Relaxed structures from a DFT study of the gas-phase reaction Al(CH3CH(CH3)O)(CH3)2 + SiH(OSiH3)3 → Al(Si(OSiH3)3)(CH3CH(CH3)O)(CH3) + CH4; second reactant: a molecular model of a hydride, surface modeled: silica

They can include metastable forms and fragments. Learned potentials proposed many of the starting structures.

A free molecule (1 Al, 4 C, 19 H, 4 O and 4 Si atoms, singlet), relaxed in ωB97X-D3(BJ):
32
pbc="F F F"
Al 0.506 -0.587 -1.69
C 1.171 -0.668 -3.51
H 1.541 -1.672 -3.77
H 1.989 0.054 -3.671
H 0.375 -0.408 -4.229
C -1.75 -2.255 0.628
H -2.245 -1.379 0.182
H -2.097 -3.156 0.098
H -2.058 -2.327 1.683
C -0.235 -2.131 0.507
H 0.073 -1.212 1.05
C 0.501 -3.309 1.135
H 0.257 -3.403 2.205
H 1.589 -3.181 1.034
H 0.218 -4.244 0.625
O 0.137 -2.028 -0.858
Si -1.77 1.286 2.081
H -0.895 0.31 2.781
H -1.614 2.618 2.718
H -3.181 0.844 2.19
O -1.387 1.368 0.485
Si -0.001 1.421 -0.396
O -0.039 2.821 -1.243
Si -0.782 4.268 -0.991
H -2.191 4.208 -1.457
H -0.051 5.301 -1.764
H -0.762 4.621 0.453
O 1.238 1.527 0.714
Si 2.561 0.569 0.767
H 2.559 -0.286 1.977
H 3.802 1.373 0.699
H 2.542 -0.341 -0.434

The reactants' complex (1 Al, 5 C, 23 H, 4 O and 4 Si atoms, singlet), relaxed in ωB97X-D3(BJ):
37
pbc="F F F"
Al 0.129 -0.887 -1.273
C -1.381 -0.897 -2.51
H -2.282 -0.442 -2.063
H -1.155 -0.339 -3.435
H -1.653 -1.921 -2.821
C 1.908 -1.514 -1.773
H 2.313 -0.943 -2.627
H 1.908 -2.575 -2.078
H 2.626 -1.413 -0.941
C 0.173 -3.537 0.911
H 1.209 -3.262 1.156
H 0.134 -3.825 -0.153
H -0.112 -4.415 1.512
C -0.769 -2.372 1.182
H -0.703 -2.098 2.251
C -2.219 -2.677 0.83
H -2.307 -2.946 -0.236
H -2.596 -3.518 1.432
H -2.854 -1.799 1.017
O -0.328 -1.232 0.447
Si 2.852 2.79 0.91
H 2.922 1.369 1.331
H 4.207 3.262 0.534
H 2.322 3.626 2.012
O 1.902 2.93 -0.429
Si 0.546 2.32 -1.058
H 0.701 2.133 -2.507
O 0.277 0.798 -0.438
Si -0.157 0.485 1.256
H 0.786 -0.113 2.239
H 0.136 1.95 1.574
H -1.596 0.47 1.629
O -0.737 3.257 -0.772
Si -1.397 4.131 0.462
H -2.322 3.279 1.245
H -0.331 4.675 1.337
H -2.153 5.249 -0.154
